Relaxed structures: amorphous SiO2/HfO2 with an oxide layer of 75% Sr and 25% U

Each slab has the added oxide between SiO2 below and HfO2 above. Learned potentials melted, quenched and relaxed it. DFT then relaxed only its middle, for up to 12 steps.

A slab (Hf24O108Si24Sr6U2), relaxed in r2SCAN:
164
Lattice="10.5 0 0 0 10.5 0 0 0 29" pbc="T T F"
O 2.688 8.373 5.062
O 5.634 8.903 5.102
O 8.114 7.74 5.159
O 8.917 5.226 5.394
O 0.233 7.231 5.383
O 9.83 2.774 5.606
O 2.514 5.866 5.732
O 7.098 3.295 5.811
Si 9.237 6.753 5.822
Si 4.132 8.754 5.764
O 1.936 1.716 5.882
Si 1.753 7.309 5.909
Si 7.04 8.724 5.906
O 4.581 2.198 6.072
Si 8.638 3.799 6.107
O 4.945 4.82 6.052
O 7.721 10.191 6.125
Si 0.407 1.832 6.434
O 3.812 10.216 6.372
O 10.269 0.332 6.478
Si 5.612 3.394 6.476
Si 3.354 1.25 6.583
Si 3.883 5.871 6.627
O 4.424 7.41 6.652
Si 8.854 0.055 7.238
O 9.16 6.843 7.445
O 6.888 8.104 7.428
O 1.863 7.658 7.529
O 8.757 3.938 7.734
O 0.353 2.418 7.972
O 8.46 1.379 8.088
O 5.71 3.415 8.08
O 3.043 1.366 8.152
O 3.432 5.638 8.182
Si 8.254 7.881 8.299
O 9.001 9.326 8.282
Si 9.342 2.672 8.566
Si 2.546 6.866 8.807
O 3.649 8.021 9.31
O 7.801 7.095 9.646
Si 5.55 3.491 9.662
Si 3.128 1.604 9.752
O 4.024 3.011 10.03
O 5.974 5.024 10.012
O 9.389 2.803 10.136
O 1.68 6.566 10.143
O 3.871 0.214 10.176
O 6.493 2.454 10.462
Si 3.895 9.134 10.467
Si 7.188 5.926 10.616
O 1.859 1.859 10.656
O 5.423 8.986 11.03
O 8.419 5.003 11.106
Si 9.142 3.621 11.536
Si 1.634 7.487 11.547
O 2.616 8.8 11.463
O 8.132 9.173 11.548
O 0.09 7.992 11.686
O 6.515 6.591 11.919
Sr 2.421 3.953 12.021
Si 6.592 9.542 11.996
Si 6.593 2.226 12.093
O 0.014 3.685 12.308
O 6.477 0.599 12.371
Sr 0.433 1.143 12.425
O 8.167 2.619 12.412
Si 9.296 8.515 12.537
O 2.174 6.553 12.734
O 5.567 3.057 12.945
O 8.595 7.276 13.335
Si 6.964 7.139 13.368
O 6.399 8.711 13.416
O 9.79 9.671 13.527
O 2.013 2.409 13.815
O 6.316 6.311 14.541
O 0.783 5.362 14.637
O 1.618 0.009 14.715
O 4.155 1.047 14.868
Si 2.592 1.336 14.884
U 2.11 6.563 15.036
Sr 5.32 3.183 15.333
O 3.71 5.228 15.36
O 9.653 1.192 15.489
O 3.537 7.791 15.549
Sr 5.959 10.156 15.46
U 10.293 9.94 15.736
Sr 0.208 3.341 15.756
O 0.684 8.225 15.836
O 8.481 9.018 16.099
Hf 5.242 6.466 16.238
O 2.171 1.991 16.325
O 6.798 1.629 16.638
O 6.117 8.136 16.833
O 6.42 5.024 16.97
O 1.633 6.14 17.091
Sr 2.585 8.576 17.835
O 1.044 10.494 17.854
Hf 7.783 8.539 18.003
O 3.8 0.169 18.109
O 1.018 3.395 18.149
O 4.046 6.396 18.074
O 9.045 6.756 18.096
O 9.031 10.359 18.122
O 3.658 3.346 18.204
O 8.677 3.363 18.245
Hf 7.653 1.413 18.331
Hf 2.289 1.579 18.308
Hf 2.379 4.963 18.475
Hf 7.668 5.225 18.526
O 6.604 10.021 18.765
O 6.776 7.104 19.139
O 6.104 1.827 19.567
O 0.909 8.469 19.614
Hf 10.166 3.297 19.73
Hf 10.348 10.283 19.663
Hf 4.915 10.48 19.705
Hf 4.826 3.305 19.827
O 6.131 4.806 19.767
O 0.906 5.284 19.802
Hf 4.997 6.692 19.805
Hf 10.176 6.927 19.802
O 0.909 1.566 19.885
O 4.109 8.569 20.07
O 8.913 1.589 20.195
O 8.891 8.613 20.169
O 3.596 1.597 20.254
O 3.588 5.086 20.256
O 8.896 5.078 20.252
O 4.811 3.342 21.884
O 10.062 3.334 21.887
O 4.817 6.834 21.884
O 10.066 6.837 21.884
O 4.816 10.332 21.887
O 10.065 10.334 21.886
O 2.286 3.335 22.082
O 7.536 3.336 22.081
O 2.292 6.837 22.076
O 7.541 6.837 22.083
O 2.289 10.336 22.082
O 7.539 10.334 22.078
Hf 3.402 1.586 22.371
Hf 8.653 1.586 22.37
Hf 3.404 5.086 22.368
Hf 8.653 5.086 22.37
Hf 3.408 8.587 22.37
Hf 8.657 8.586 22.371
Hf 0.816 3.334 23.47
Hf 6.065 3.336 23.468
Hf 0.823 6.835 23.466
Hf 6.07 6.835 23.47
Hf 0.82 10.333 23.47
Hf 6.073 10.334 23.468
O 4.776 1.591 23.839
O 10.025 1.586 23.843
O 4.773 5.089 23.845
O 10.026 5.088 23.841
O 4.781 8.585 23.844
O 10.031 8.587 23.844
O 1.966 1.584 23.897
O 7.216 1.584 23.893
O 1.966 5.086 23.891
O 7.215 5.084 23.895
O 1.972 8.584 23.893
O 7.222 8.587 23.896

A slab (Hf24O108Si24Sr6U2), relaxed in r2SCAN:
164
Lattice="10.5 0 0 0 10.5 0 0 0 30" pbc="T T F"
O 8.064 9.692 5.421
O 6.904 7.275 5.663
O 8.141 2.042 5.863
O 1.685 6.778 5.933
O 9.667 7.594 5.937
O 1.143 9.414 5.926
O 4.306 6.373 6.059
Si 8.178 8.204 6.127
O 1.596 1.596 6.24
O 2.412 4.269 6.301
Si 8.206 0.493 6.416
Si 0.683 7.931 6.46
O 10.346 3.455 6.615
Si 2.838 5.842 6.586
Si 5.647 7.048 6.715
Si 0.858 0.258 6.808
O 9.749 0.4 6.93
Si 1.409 3.101 6.873
Si 8.802 3.103 6.939
O 8.108 4.556 7.114
O 5.395 8.51 7.444
O 6.993 0.261 7.511
O 7.948 8.412 7.747
O 6.148 6.028 7.863
O 0.767 7.976 8.091
O 2.857 6.079 8.18
Si 6.639 9.309 8.18
O 8.52 2.298 8.336
O 1.36 10.481 8.331
Si 7.375 5.182 8.431
O 1.627 2.932 8.46
Si 0.899 9.18 9.181
O 6.852 3.969 9.365
O 8.129 6.077 9.588
Si 0.859 3.735 9.724
O 9.734 3.828 9.719
Si 2.462 6.504 9.704
Si 8.174 2.998 9.821
O 6.732 9.485 9.768
O 1.343 5.303 10.049
O 2.073 8.071 9.972
O 4.94 0.684 10.367
O 7.261 1.751 10.436
O 10.434 9.492 10.408
Si 6.497 0.353 10.668
O 3.72 6.18 10.727
O 9.678 1.382 10.791
O 2.381 0.454 10.888
O 1.174 2.958 11.126
Si 7.798 5.571 11.144
Si 3.795 0.978 11.451
O 8.026 3.954 11.475
O 6.31 6.247 11.464
Sr 8.475 8.603 11.501
U 0.589 0.988 11.844
O 3.755 2.58 11.773
Si 4.773 6.09 11.941
O 8.849 6.341 12.06
O 6.988 10.421 12.112
Sr 10.476 4.644 12.615
O 4.769 4.663 12.733
O 4.288 0.294 12.842
Sr 6.861 2.236 12.957
Si 3.601 3.568 13.051
O 4.377 7.195 13.092
O 1.787 1.092 13.384
O 9.7 2.003 13.402
O 2.305 8.98 13.482
O 2.274 4.238 13.596
O 9.968 9.907 13.883
Si 3.475 8.004 14.138
O 4.309 2.61 14.264
O 10.303 6.673 14.339
Hf 3.363 0.306 14.548
Si 9.322 0.838 14.474
O 7.762 0.885 14.745
Hf 0.728 8.486 14.755
O 4.298 9.05 15.085
O 2.47 7.204 15.151
O 7.973 6.129 15.823
Si 9.616 6.398 15.798
O 1.659 10.038 15.79
O 2.467 2.131 15.908
Si 4.094 2.608 15.924
O 9.983 1.115 16
Sr 2.145 5.022 16.013
O 4.777 1.201 16.297
O 4.396 4.044 16.515
O 10.288 5.112 16.503
O 10.095 7.845 16.483
Sr 7.396 1.027 17.061
U 1.147 0.978 17.211
Si 7.538 5.462 17.265
O 8.062 3.956 17.505
Sr 4.463 8.126 17.696
O 6.114 5.859 17.967
O 2.784 0.141 18.119
O 0.569 2.829 18.216
O 3.266 6.011 18.156
O 8.237 9.377 18.185
O 8.512 6.357 18.303
O 0.424 9.895 18.356
O 5.704 10.084 18.441
O 3.236 2.77 18.487
O 5.817 2.732 18.554
Hf 9.917 4.597 18.639
Hf 4.475 4.465 18.707
O 0.515 6.344 18.689
Hf 9.739 8.157 18.72
Hf 4.532 1.147 18.946
O 8.147 1.21 19.497
O 3.008 8.233 19.673
Hf 2.109 6.423 19.894
Hf 7.164 9.785 19.864
Hf 7.215 2.829 20.028
Hf 7.158 6.402 20.049
Hf 1.862 9.887 20.03
Hf 1.885 2.801 20.059
O 8.415 4.501 20.057
O 3.112 4.601 20.242
O 5.897 7.972 20.297
O 8.432 8.014 20.282
O 3.19 1.02 20.424
O 0.671 1.131 20.424
O 0.557 4.407 20.373
O 5.807 4.698 20.379
O 0.562 8.237 20.417
O 5.854 1.083 20.531
O 1.745 2.838 22.089
O 7.001 2.834 22.097
O 1.749 6.333 22.089
O 7 6.328 22.094
O 1.745 9.831 22.088
O 6.994 9.837 22.096
O 4.47 2.834 22.282
O 9.721 2.838 22.293
O 4.473 6.334 22.29
O 9.722 6.337 22.286
O 4.469 9.836 22.291
O 9.715 9.834 22.28
Hf 0.331 1.084 22.569
Hf 5.585 1.086 22.58
Hf 0.336 4.588 22.574
Hf 5.587 4.583 22.577
Hf 0.335 8.087 22.57
Hf 5.583 8.085 22.577
Hf 2.997 2.833 23.673
Hf 8.249 2.835 23.684
Hf 2.997 6.333 23.677
Hf 8.25 6.334 23.678
Hf 2.994 9.834 23.675
Hf 8.248 9.833 23.677
O 1.698 1.084 24.041
O 1.702 8.086 24.046
O 6.954 8.084 24.047
O 4.139 1.088 24.101
O 6.951 1.088 24.056
O 9.393 1.08 24.097
O 1.699 4.589 24.051
O 4.142 4.58 24.096
O 6.952 4.584 24.055
O 9.395 4.589 24.102
O 4.143 8.083 24.101
O 9.396 8.086 24.099

A slab (Hf24O108Si24Sr6U2), relaxed in r2SCAN:
164
Lattice="10.5 0 0 0 10.5 0 0 0 30" pbc="T T F"
O 3.106 8.949 5.495
O 0.48 10.253 5.524
O 5.95 8.423 5.646
O 4.925 0.256 5.975
O 8.492 9.428 6.082
O 8.967 1.576 6.224
Si 4.584 9.181 6.173
Si 1.683 9.349 6.218
O 7.892 6.78 6.321
Si 9.61 0.079 6.402
Si 7.364 8.308 6.49
O 0.907 7.991 6.611
O 6.48 2.259 6.738
O 8.209 4.13 6.914
O 10.202 5.732 7.033
Si 8.014 2.541 7.146
Si 5.309 1.259 7.179
Si 8.597 5.654 7.265
O 3.987 2.076 7.548
O 2.145 10.183 7.53
Si 0.682 6.831 7.689
O 4.511 8.769 7.767
O 10.131 0.107 7.959
O 2.105 6.207 8.061
O 7.072 8.589 8.073
O 5.833 0.377 8.442
Si 1.116 0.447 8.523
O 1.533 2.036 8.508
O 8.243 2.182 8.718
Si 3.064 2.583 8.746
Si 5.747 9.278 8.712
O 3.358 4.165 8.813
O 8.265 6.064 8.815
O 0.012 7.313 9.094
Si 2.675 5.5 9.381
O 3.732 6.613 9.96
Si 9.212 6.739 9.969
O 1.258 10.265 9.984
O 3.591 2.031 10.203
Si 8.692 2.141 10.247
O 5.56 8.687 10.181
O 1.704 5.257 10.647
O 10.192 2.016 10.688
O 7.733 0.933 10.777
O 8.015 3.529 10.802
Si 4.747 7.483 10.875
O 8.516 7.91 10.88
O 9.508 5.618 11.156
O 5.325 3.695 11.45
O 1.211 8.037 11.364
Si 0.925 9.662 11.425
Si 4.402 2.341 11.587
O 5.677 6.372 11.593
O 5.318 1.006 11.915
Si 8.621 4.473 11.92
O 3.812 8.188 11.996
O 9.901 9.801 11.987
Si 6.92 0.753 12.135
Si 8.586 8.856 12.206
Si 5.738 4.949 12.405
U 2.033 6.525 12.374
O 7.217 9.682 12.493
O 1.894 10.334 12.544
Sr 0.908 2.167 12.725
O 3.382 2.582 12.79
O 7.354 5.062 12.774
O 9.358 3.589 13.088
O 2.243 4.86 13.206
O 7.44 1.717 13.316
O 0.369 6.682 13.563
O 8.756 8.115 13.684
O 4.938 4.939 13.789
U 3.557 9.527 13.804
O 2.564 7.813 13.985
Si 8.529 2.608 14.206
O 4.084 0.639 14.475
Si 10.034 7.603 14.594
O 5.287 8.656 14.588
O 9.593 1.486 14.74
Hf 3.272 3.58 14.657
O 1.881 2.283 15.105
O 7.61 3.439 15.208
Sr 7.094 5.756 15.265
O 0.275 8.861 15.321
O 10.232 3.87 15.66
O 9.477 6.615 15.743
O 2.431 5.089 15.854
O 4.534 3.612 16.211
Si 4.944 8.544 16.207
O 3.383 9.089 16.206
Sr 8.484 10.029 16.238
Hf 0.293 2.124 16.493
O 4.974 6.938 16.506
Hf 0.402 5.295 16.742
O 6.071 9.324 17.048
Hf 3.996 5.307 17.139
Hf 1.391 9.031 17.125
Sr 6.592 2.702 17.221
O 9.078 1.555 17.441
O 1.462 0.49 17.643
O 1.536 7.031 17.627
O 1.117 3.513 17.777
O 9.944 9.085 17.994
O 5.828 4.92 18.141
O 9.53 5.181 18.166
O 2.866 5.237 18.803
O 2.49 8.935 18.957
O 6.422 1.771 19.43
O 3.393 2.068 19.368
Sr 5.888 9.068 19.499
Hf 1.921 3.494 19.565
Hf 2.289 7.055 19.586
Hf 2.161 0.361 19.724
O 8.022 7.249 19.759
O 4.463 7.048 19.852
Hf 9.473 8.775 19.881
Sr 8.964 1.772 19.981
O 0.877 1.901 20.013
Hf 5.782 5.533 20.005
Hf 9.322 5.699 20.008
O 0.311 7.198 20.135
O 7.931 9.926 20.5
Hf 4.999 1.94 20.589
O 4.472 4.123 20.603
O 0.56 4.597 20.573
O 7.629 4.603 20.554
O 0.555 9.873 20.589
O 4.158 10.462 20.558
O 2.394 0.736 22.196
O 5.895 0.736 22.2
O 9.395 0.737 22.2
O 2.396 5.988 22.205
O 5.895 5.984 22.203
O 9.398 5.988 22.202
O 2.398 3.46 22.395
O 5.897 3.457 22.396
O 9.398 3.461 22.4
O 2.398 8.709 22.398
O 5.898 8.707 22.394
O 9.396 8.709 22.396
Hf 0.647 4.575 22.687
Hf 4.148 4.574 22.685
Hf 7.648 4.572 22.684
Hf 0.646 9.823 22.681
Hf 4.149 9.821 22.68
Hf 7.648 9.823 22.683
Hf 2.397 1.985 23.782
Hf 5.896 1.985 23.786
Hf 9.397 1.985 23.785
Hf 2.396 7.238 23.79
Hf 5.897 7.236 23.786
Hf 9.396 7.237 23.787
O 0.647 0.69 24.153
O 4.147 0.69 24.151
O 7.648 0.689 24.157
O 0.65 3.131 24.209
O 4.147 3.131 24.21
O 7.646 3.131 24.212
O 0.646 5.942 24.161
O 4.149 5.94 24.158
O 7.647 5.941 24.156
O 0.646 8.384 24.209
O 4.148 8.383 24.21
O 7.645 8.382 24.211

A slab (Hf24O108Si24Sr6U2), relaxed in r2SCAN:
164
Lattice="10.5 0 0 0 10.5 0 0 0 30" pbc="T T F"
O 5.563 3.87 5.5
O 8.309 4.967 5.514
O 2.836 3.386 5.734
O 0.028 6.51 5.773
O 0.514 9.245 5.889
O 0.252 3.848 5.997
O 1.137 1.319 6.191
Si 7.028 4.199 6.201
Si 9.777 5.136 6.236
O 6.629 0.207 6.394
O 9.182 0.542 6.413
O 7.637 2.713 6.41
Si 4.324 3.213 6.376
O 4.456 1.588 6.504
Si 1.472 2.885 6.47
Si 0.607 7.782 6.603
O 4.326 9.26 6.553
Si 0.201 0.11 6.724
Si 5.103 0.162 6.946
Si 7.81 1.194 6.909
O 2.194 7.564 6.921
O 6.644 5.121 7.497
Si 3.623 8.075 7.492
O 4.559 6.758 7.706
O 4.365 4.037 7.798
O 9.522 5.233 7.823
O 10.154 7.907 7.927
O 1.792 2.909 8.062
Si 5.218 5.362 8.265
O 0.399 10.289 8.346
O 7.838 1.337 8.511
O 5.194 0.178 8.553
O 3.38 8.829 8.918
Si 10.381 8.952 9.159
O 10.04 2.143 9.314
Si 0.926 2.986 9.448
Si 9.538 5.113 9.406
Si 8.476 2.397 9.598
O 8.321 4.029 9.573
Si 4.196 9.999 9.66
O 0.484 4.505 9.799
O 8.89 9.025 9.762
O 5.231 5.302 9.867
O 6.964 7.131 10.216
O 0.947 8.241 10.186
O 9.357 6.428 10.325
O 3.089 0.418 10.351
Si 8.404 7.726 10.624
O 1.641 2.386 10.732
O 5.206 9.414 10.82
Si 6.096 6.018 11.025
O 7.839 2.243 11.121
Si 1.881 0.9 11.367
Si 1.673 7.718 11.549
O 0.571 0.027 11.688
O 2.166 6.16 11.657
O 6.928 4.885 11.836
O 3.026 8.56 11.824
O 5.167 6.925 12.004
O 8.381 8.351 12.101
Si 4.616 8.474 12.07
Si 7.697 3.495 12.311
Sr 6.465 0.516 12.49
O 2.616 1.231 12.78
O 9.224 3.899 12.767
O 0.702 7.946 12.836
O 2.944 3.886 13.002
Si 2.42 5.443 13.118
O 6.83 2.757 13.421
O 5.113 9.191 13.395
U 9.798 9.329 13.418
Si 2.402 2.52 13.747
O 8.426 0.176 13.807
O 0.898 5.321 13.765
O 0.769 2.746 14.05
Si 10.333 4.116 13.97
O 3.357 6.205 14.162
O 8.864 7.835 14.63
O 0.297 10.117 14.899
O 3.261 2.124 15.019
Sr 5.191 3.717 15.182
Sr 5.235 7.59 15.161
O 9.589 4.361 15.373
O 6.992 5.727 15.485
Sr 8.825 1.819 15.684
Sr 2.414 0.087 15.953
U 8.564 6.475 16.193
Sr 2.049 6.129 16.307
O 6.943 2.823 16.514
O 10.29 7.08 16.586
O 3.497 8.423 16.613
O 7.025 8.007 16.75
O 3.471 4.287 16.764
O 5.042 2.095 18.311
O 8.951 2.144 18.254
O 1.684 2.233 18.305
O 8.72 4.734 18.303
O 1.697 9.985 18.324
Hf 6.957 3.227 18.382
O 5.458 4.659 18.407
O 1.478 4.793 18.445
O 8.815 9.917 18.371
Hf 3.47 3.432 18.479
O 8.787 7.399 18.52
O 1.664 7.465 18.477
O 5.256 9.681 18.503
Hf 3.368 8.694 18.575
Hf 7.124 8.717 18.625
Hf 10.495 3.357 18.841
Hf 10.474 8.546 18.845
O 3.753 7.046 19.678
O 6.758 7.117 19.823
Hf 1.771 0.818 19.942
Hf 5.174 0.754 19.892
Hf 8.751 0.773 19.916
O 6.986 1.824 19.917
Hf 5.299 5.762 20.016
Hf 8.678 5.939 19.965
Hf 1.76 6.03 19.953
O 3.451 1.859 20.194
O 0.007 1.909 20.262
O 3.449 4.604 20.325
O 10.483 7.114 20.281
O 10.393 4.602 20.44
O 3.408 9.844 20.367
O 10.499 9.846 20.391
O 7.092 9.869 20.402
O 7.076 4.604 20.459
O 1.732 0.501 22.066
O 5.237 0.499 22.065
O 8.736 0.503 22.066
O 1.741 5.752 22.079
O 5.24 5.751 22.079
O 8.743 5.756 22.085
O 1.736 3.225 22.27
O 5.239 3.224 22.268
O 8.739 3.228 22.274
O 1.741 8.472 22.263
O 5.239 8.47 22.264
O 8.74 8.474 22.271
Hf 3.49 9.588 22.546
Hf 6.988 9.588 22.549
Hf 10.491 9.59 22.547
Hf 3.489 4.34 22.559
Hf 6.989 4.342 22.564
Hf 10.489 4.343 22.567
Hf 1.736 1.75 23.654
Hf 5.237 1.75 23.652
Hf 8.736 1.75 23.655
Hf 1.742 7.005 23.661
Hf 5.24 7.004 23.662
Hf 8.742 7.007 23.668
O 3.487 0.457 24.017
O 6.986 0.455 24.022
O 10.484 0.455 24.023
O 3.492 5.708 24.034
O 6.99 5.709 24.04
O 10.497 5.709 24.043
O 3.487 2.898 24.083
O 6.986 2.897 24.087
O 10.487 2.897 24.088
O 3.49 8.153 24.082
O 6.988 8.152 24.083
O 10.494 8.153 24.081

A slab (Hf24O108Si24Sr6U2), relaxed in r2SCAN:
164
Lattice="10.5 0 0 0 10.5 0 0 0 30" pbc="T T F"
O 8.124 0.929 5.491
O 7.974 6.078 5.635
O 9.106 3.44 5.691
O 7.489 8.835 5.708
O 5.513 0.102 5.804
O 0.269 1.223 5.763
Si 9.298 1.867 6.129
Si 7.098 10.354 6.153
O 2.879 0.58 6.303
O 4.642 2.486 6.396
Si 8.251 4.642 6.413
O 5.643 7.14 6.428
Si 7.268 7.373 6.388
O 6.774 4.021 6.613
O 1.047 9.253 6.568
Si 1.318 0.357 6.683
Si 4.408 0.924 6.688
O 4.247 4.987 6.65
O 2.831 7.26 6.747
Si 5.257 3.793 7.082
Si 4.265 6.544 7.07
Si 1.547 7.996 7.474
O 9.171 1.807 7.749
O 7.22 0.104 7.765
O 9.016 5.047 7.803
O 0.276 7.023 7.756
O 8.074 7.434 7.822
O 1.049 0.831 8.22
O 4.71 0.629 8.277
Si 9.333 6.546 8.377
O 5.75 8.758 8.581
O 5.366 3.629 8.695
O 4.401 6.579 8.692
Si 6.03 10.327 8.818
Si 10.263 1.562 8.902
O 2.059 8.61 8.881
O 2.837 3.448 9.255
O 0.268 3.06 9.389
Si 5.203 7.647 9.603
Si 4.372 3.551 9.938
O 9.151 6.587 9.992
O 9.462 0.954 10.156
O 6.391 0.195 10.29
Si 1.597 3.109 10.286
O 6.426 6.943 10.343
Si 2.508 8.358 10.447
O 4.134 8.379 10.585
O 1.737 1.612 10.902
O 4.204 4.879 10.901
O 5.165 2.516 10.992
Si 7.842 6.582 11.03
O 2.135 6.839 10.973
O 1.681 4.338 11.392
O 1.855 9.507 11.39
Si 6.096 1.209 11.495
Si 9.234 1.45 11.709
Si 2.853 5.511 11.658
O 7.752 5.184 11.783
Si 1.402 0.458 12.023
O 7.609 1.549 11.995
O 8.197 7.751 12.124
O 9.851 2.781 12.29
O 10.277 0.316 12.436
O 5.253 0.409 12.58
Sr 10.029 5.048 12.682
Sr 5.776 4.566 13.06
O 3.302 5.714 13.158
O 2.16 0.963 13.33
Si 7.564 7.71 13.645
O 6.154 6.969 13.735
O 7.619 9.258 14.185
O 3.633 9.359 14.336
U 4.119 0.661 14.358
O 4.812 2.439 14.355
O 8.649 6.838 14.544
Sr 10.346 1.838 14.794
O 0.127 4.259 14.795
Sr 4.172 7.136 15.028
O 7.81 1.322 15.182
Sr 10.412 8.497 15.332
Si 7.515 10.283 15.488
O 1.077 0.022 15.832
O 6.632 4.688 15.767
O 1.038 6.366 16.18
O 5.998 10.179 16.153
O 3.586 1.07 16.291
Si 0.457 4.783 16.267
U 7.725 6.042 16.539
O 8.665 9.704 16.483
Sr 6.007 2.353 16.738
O 6.103 7.384 16.785
O 1.607 3.895 16.978
O 9.472 4.552 17.085
O 3.335 8.442 17.139
O 8.848 7.33 17.265
Hf 2.236 10.447 17.361
Hf 1.912 7.181 17.879
Hf 5.475 9.031 17.933
O 0.658 8.811 17.96
O 3.329 5.723 18.421
O 9.766 0.753 18.5
Hf 9.142 9.402 18.451
O 7.445 5.393 18.644
O 4.143 10.377 18.589
O 1.898 1.409 18.702
O 7.343 2.533 18.743
O 0.573 5.812 18.756
O 7.144 9.902 18.757
Hf 2.175 3.919 18.91
Hf 8.906 3.839 19.187
O 3.805 2.931 19.534
O 0.375 3.279 19.519
O 5.508 7.683 19.573
O 8.979 7.787 19.902
O 2.104 7.618 19.966
Hf 3.694 1.074 20.158
Hf 7.465 1.061 20.169
Hf 0.233 1.314 20.165
Hf 7.176 6.575 20.236
Hf 3.833 6.412 20.265
Hf 0.188 6.795 20.357
O 5.586 0.454 20.745
O 8.94 2.439 20.651
O 2.234 5.097 20.744
O 9.03 5.305 20.699
O 9.107 10.365 20.696
O 1.966 0.187 20.808
O 5.576 5.4 20.768
O 0.308 1.203 22.376
O 3.808 1.21 22.373
O 7.308 1.21 22.375
O 0.312 6.453 22.38
O 3.809 6.461 22.378
O 7.307 6.462 22.38
O 0.31 3.927 22.57
O 3.809 3.935 22.573
O 7.312 3.936 22.568
O 0.308 9.177 22.561
O 3.809 9.183 22.575
O 7.308 9.184 22.573
Hf 2.059 5.048 22.863
Hf 5.56 5.052 22.858
Hf 9.062 5.05 22.862
Hf 2.058 10.297 22.854
Hf 5.558 10.3 22.86
Hf 9.059 10.299 22.855
Hf 0.308 2.459 23.961
Hf 3.808 2.462 23.959
Hf 7.309 2.466 23.957
Hf 0.309 7.714 23.959
Hf 3.808 7.712 23.964
Hf 7.308 7.715 23.964
O 2.057 1.167 24.326
O 5.556 1.172 24.329
O 9.057 1.169 24.328
O 2.061 6.419 24.334
O 5.557 6.421 24.332
O 9.059 6.421 24.333
O 2.057 3.609 24.391
O 5.561 3.612 24.383
O 9.059 3.611 24.388
O 2.054 8.862 24.386
O 5.559 8.863 24.392
O 9.062 8.864 24.384

A slab (Hf24O108Si24Sr6U2), relaxed in r2SCAN:
164
Lattice="10.5 0 0 0 10.5 0 0 0 29" pbc="T T F"
O 7.371 4.934 5.137
O 4.651 5.591 5.109
O 2.756 3.813 5.345
O 6.246 7.569 5.323
O 1.428 1.684 5.384
O 9.384 2.866 5.378
O 9.777 0.232 5.648
Si 6.162 5.963 5.626
O 4.251 1.66 5.811
Si 3.29 5.213 5.927
O 2.093 6.323 5.939
O 6.211 10.37 5.949
Si 10.389 1.69 5.952
Si 2.782 2.344 6.033
O 6.855 2.518 5.988
Si 8.045 3.649 5.965
O 8.3 8.687 6.097
O 0.492 8.458 6.287
Si 6.706 8.83 6.269
Si 5.757 1.38 6.424
Si 9.676 9.382 6.532
Si 1.117 7.121 6.978
O 6.214 5.723 7.231
O 8.59 4.231 7.405
O 3.717 4.89 7.457
O 10.267 6.33 7.464
O 10.495 1.789 7.584
O 2.528 2.356 7.651
O 6.161 8.542 7.766
O 5.701 1.542 8.037
O 9.468 9.701 8.103
Si 9.78 4.975 8.23
O 2.06 7.514 8.249
O 0.676 4.146 8.269
Si 5.046 5.304 8.263
Si 1.121 2.605 8.425
O 5.563 3.999 9.048
O 4.803 6.617 9.188
Si 5.569 8.081 9.176
Si 5.89 2.438 9.387
Si 9.9 9.792 9.626
O 9.215 5.174 9.712
O 4.579 9.235 9.699
Si 1.609 7.862 9.795
O 0.963 9.376 9.815
O 7.432 2.2 9.862
O 1.353 2.348 9.987
O 6.77 7.84 10.219
O 9.57 0.703 10.33
O 0.579 6.796 10.42
O 9.13 8.685 10.499
O 4.959 2.02 10.658
O 2.774 7.909 10.909
Si 8.136 1.245 10.984
Si 10.107 5.626 10.986
Si 7.645 8.81 11.148
O 7.196 10.37 11.128
Si 3.916 9.138 11.207
Si 1.531 3.102 11.43
O 0.591 4.458 11.513
O 3.078 3.631 11.632
O 3.27 10.429 11.823
Si 4.587 2.985 11.946
O 5.572 4.253 11.975
O 9.001 5.992 12.102
O 4.929 8.43 12.231
Sr 4.242 6.143 12.274
O 8.368 1.909 12.387
Sr 1.046 10.373 12.531
O 1.093 2.153 12.594
O 7.813 8.336 12.655
Si 8.415 6.961 13.306
O 4.768 2.286 13.426
Sr 7.352 3.677 13.501
Sr 5.421 10.357 13.679
O 7.018 6.249 13.833
O 9.615 7.361 14.252
Sr 0.227 3.166 14.557
O 4.548 5.964 14.691
O 0.323 0.073 14.824
O 3.256 0.443 15.049
O 9.125 4.915 14.969
O 2.467 3.112 15.116
O 1.505 5.868 15.096
Si 6.103 6.048 15.213
O 7.314 9.934 15.339
O 8.619 2.239 15.498
U 3.966 2.332 15.723
Hf 9.074 0.33 15.826
O 6.543 4.601 15.837
O 2.478 8.334 15.856
Hf 10.078 6.415 15.992
O 5.627 1.691 16.082
O 6.206 7.345 16.142
U 2.966 6.385 16.314
Hf 1.782 10.191 16.261
O 9.657 8.44 16.539
Hf 8.363 3.913 16.727
O 10.445 4.108 17.033
O 3.726 4.442 16.999
Hf 6.639 9.06 17.058
O 0.092 0.758 17.243
O 8.579 5.882 17.397
O 2.817 1.095 17.515
O 1.218 6.356 17.613
O 8.133 0.005 17.716
O 5.026 9.91 17.682
O 3.997 6.731 17.939
O 1.248 9.361 18.192
O 7.959 2.9 18.402
Hf 9.697 9.042 18.398
O 7.597 8.183 18.618
O 4.752 2.761 18.844
Hf 0.789 4.621 18.786
Hf 4.516 4.709 18.908
Hf 4.483 0.807 19.022
Hf 1.203 0.915 19.064
O 1.328 2.802 19.073
Hf 8.01 1.241 19.348
Hf 8.174 6.401 19.329
O 9.922 7.538 19.54
O 6.324 5.358 19.645
Sr 2.262 7.747 19.602
O 2.738 5.115 19.748
O 9.797 0.22 19.781
O 6.324 0.344 19.813
O 9.673 4.963 19.832
O 2.861 10.475 19.878
O 1.062 1.288 21.47
O 4.557 1.287 21.464
O 8.066 1.29 21.462
O 1.062 6.537 21.466
O 4.56 6.538 21.466
O 8.063 6.54 21.464
O 1.06 4.015 21.66
O 4.557 4.016 21.655
O 8.059 4.018 21.657
O 1.063 9.263 21.658
O 4.559 9.266 21.662
O 8.062 9.27 21.658
Hf 6.309 5.135 21.95
Hf 9.809 5.135 21.95
Hf 6.31 10.383 21.949
Hf 2.809 5.135 21.951
Hf 2.81 10.384 21.955
Hf 9.813 10.386 21.951
Hf 4.558 2.549 23.045
Hf 8.06 2.548 23.045
Hf 1.06 7.799 23.049
Hf 8.061 7.801 23.046
Hf 1.06 2.55 23.052
Hf 4.56 7.798 23.05
O 2.811 1.261 23.424
O 6.311 1.26 23.415
O 9.81 1.26 23.422
O 2.81 6.51 23.422
O 6.312 6.51 23.418
O 9.811 6.511 23.418
O 2.81 3.702 23.477
O 6.307 3.699 23.471
O 9.808 3.701 23.475
O 2.809 8.951 23.482
O 6.31 8.951 23.475
O 9.811 8.953 23.476
